Relaxed structures from a DFT study of these cases:
- Ag in place of one Si atom 0.6 Å below the Ni-terminated δ-Ni2Si(100) surface; axes b < a < c
- Ag in place of one Si atom 3.1 Å below the Ni-terminated δ-Ni2Si(100) surface; axes b < a < c
- Ag in place of one Si atom 3.5 Å below the Ni-terminated δ-Ni2Si(100) surface; axes b < a < c

They can include metastable forms, forms that only their symmetry keeps from distorting, and reference structures, such as a clean host or a free molecule. Many lattices were held, and may come from another functional. Learned potentials proposed many of the starting structures, and made any amorphous part.

A slab (1 Ag, 40 Ni and 19 Si atoms), relaxed in rev-vdW-DF2 with the first 24 atoms held:
60
Lattice="7.9554 0 0 -3.4654 6.5672 0 0 0 25.6" pbc="T T F"
Ni 0.833 1.489 5.5
Ni -0.9 4.773 5.5
Ni 3.056 2.662 6.145
Ni 1.323 5.945 6.145
Si 6.811 0.446 6.372
Si 5.078 3.729 6.372
Si 2.833 0.446 6.732
Si 1.101 3.729 6.732
Ni -0.922 2.662 6.958
Ni -2.655 5.945 6.958
Ni 4.811 1.489 7.603
Ni 3.078 4.773 7.603
Ni 1.412 1.794 8.006
Ni -0.321 5.078 8.006
Ni 7.145 0.622 8.652
Ni 5.412 3.905 8.652
Si 3.39 2.838 8.878
Si 1.657 6.122 8.878
Si -0.588 2.838 9.238
Si -2.321 6.122 9.238
Ni 3.167 0.622 9.464
Ni 1.434 3.905 9.464
Ni 5.39 1.794 10.109
Ni 3.657 5.078 10.109
Ni 0.821 1.483 10.529
Ni -0.914 4.765 10.513
Ni 1.32 5.944 11.127
Ni 3.053 2.661 11.156
Si 6.812 0.446 11.392
Si 5.08 3.731 11.399
Si 2.827 0.449 11.753
Si 1.099 3.722 11.754
Ni -0.921 2.665 12.022
Ni -2.651 5.945 12.022
Ni 4.817 1.463 12.591
Ni 3.06 4.792 12.592
Ni 1.341 1.757 13.037
Ni -0.335 5.07 12.972
Ni 7.099 0.598 13.666
Ni 5.424 3.912 13.675
Si 3.399 2.843 13.826
Si 1.632 6.109 13.959
Si -0.655 2.777 14.344
Si -2.409 6.101 14.344
Ni 3.114 0.612 14.385
Ni 1.397 3.867 14.385
Ni 5.29 1.762 15.097
Ni 3.573 5.015 15.097
Ni -0.702 4.877 15.432
Ni 0.779 1.461 15.635
Ni 2.879 2.569 16.007
Ni 1.345 5.957 16.209
Si 4.833 3.599 16.601
Si 2.784 0.388 16.739
Ni -1.04 2.834 16.674
Si 1.026 3.72 16.739
Ni -2.578 5.75 16.673
Ag 6.847 0.463 17.397
Ni 4.56 1.535 17.468
Ni 2.975 4.539 17.468

A slab (1 Ag, 40 Ni and 19 Si atoms), relaxed in rev-vdW-DF2 with the first 24 atoms held:
60
Lattice="7.9554 0 0 -3.4654 6.5672 0 0 0 25.6" pbc="T T F"
Ni 0.833 1.489 5.5
Ni -0.9 4.773 5.5
Ni 3.056 2.662 6.145
Ni 1.323 5.945 6.145
Si 6.811 0.446 6.372
Si 5.078 3.729 6.372
Si 2.833 0.446 6.732
Si 1.101 3.729 6.732
Ni -0.922 2.662 6.958
Ni -2.655 5.945 6.958
Ni 4.811 1.489 7.603
Ni 3.078 4.773 7.603
Ni 1.412 1.794 8.006
Ni -0.321 5.078 8.006
Ni 7.145 0.622 8.652
Ni 5.412 3.905 8.652
Si 3.39 2.838 8.878
Si 1.657 6.122 8.878
Si -0.588 2.838 9.238
Si -2.321 6.122 9.238
Ni 3.167 0.622 9.464
Ni 1.434 3.905 9.464
Ni 5.39 1.794 10.109
Ni 3.657 5.078 10.109
Ni 0.874 1.517 10.507
Ni -0.853 4.791 10.507
Ni 3.091 2.664 11.151
Ni 1.345 5.973 11.151
Si 6.845 0.463 11.343
Si 5.112 3.748 11.342
Si 1.144 3.752 11.74
Si 2.853 0.456 11.834
Ni -0.882 2.683 11.928
Ni -2.627 5.959 11.885
Ni 4.854 1.511 12.587
Ni 3.106 4.788 12.601
Ni 1.411 1.866 13.045
Ni -0.261 5.037 13.045
Ni 7.069 0.658 13.571
Ni 5.399 3.823 13.569
Si 3.4 2.896 13.933
Si 1.71 6.098 13.935
Si -0.608 2.828 14.224
Ni 3.331 0.708 14.412
Ag -2.294 6.135 14.418
Ni 1.366 3.869 14.56
Ni 3.519 5.006 15.127
Ni 5.485 1.846 15.197
Ni 0.588 1.597 15.844
Ni -0.949 4.509 15.844
Ni 2.9 2.584 16.133
Ni 1.17 5.861 16.134
Si 2.642 0.345 16.647
Si 6.608 0.355 16.834
Si 4.889 3.613 16.834
Si 0.962 3.656 16.906
Ni -2.815 5.862 16.951
Ni -1.093 2.572 17.293
Ni 4.592 1.374 17.44
Ni 2.919 4.689 17.47

A slab (1 Ag, 40 Ni and 19 Si atoms), relaxed in rev-vdW-DF2 with the first 24 atoms held:
60
Lattice="7.9554 0 0 -3.4654 6.5672 0 0 0 25.6" pbc="T T F"
Ni 0.833 1.489 5.5
Ni -0.9 4.773 5.5
Ni 3.056 2.662 6.145
Ni 1.323 5.945 6.145
Si 6.811 0.446 6.372
Si 5.078 3.729 6.372
Si 2.833 0.446 6.732
Si 1.101 3.729 6.732
Ni -0.922 2.662 6.958
Ni -2.655 5.945 6.958
Ni 4.811 1.489 7.603
Ni 3.078 4.773 7.603
Ni 1.412 1.794 8.006
Ni -0.321 5.078 8.006
Ni 7.145 0.622 8.652
Ni 5.412 3.905 8.652
Si 3.39 2.838 8.878
Si 1.657 6.122 8.878
Si -0.588 2.838 9.238
Si -2.321 6.122 9.238
Ni 3.167 0.622 9.464
Ni 1.434 3.905 9.464
Ni 5.39 1.794 10.109
Ni 3.657 5.078 10.109
Ni 0.774 1.457 10.538
Ni -0.914 4.765 10.541
Ni 2.996 2.631 11.073
Ni 1.324 5.946 11.132
Si 5.075 3.728 11.382
Si 6.77 0.424 11.536
Si 2.846 0.426 11.793
Si 1.092 3.751 11.794
Ni -0.913 2.653 12.049
Ni -2.657 5.957 12.049
Ni 4.725 1.664 12.54
Ni 3.173 4.604 12.54
Ni 1.418 1.797 13.025
Ni -0.477 4.996 13.06
Ni 5.378 3.888 13.662
Ni 7.26 0.683 13.783
Ag 1.632 6.11 13.788
Si 3.362 2.825 14.019
Si -0.671 2.84 14.389
Si -2.366 6.054 14.388
Ni 3.021 0.637 14.596
Ni 1.364 3.777 14.595
Ni 5.298 1.866 15.146
Ni 3.664 4.965 15.146
Ni 0.87 1.51 15.673
Ni -0.86 4.795 15.651
Ni 1.233 5.901 16.235
Ni 2.997 2.633 16.259
Si 6.706 0.392 16.642
Ni -0.962 2.647 16.828
Ni -2.69 5.924 16.828
Si 2.806 0.424 16.904
Si 1.066 3.722 16.902
Si 4.972 3.676 16.894
Ni 4.793 1.442 17.495
Ni 3.027 4.788 17.494
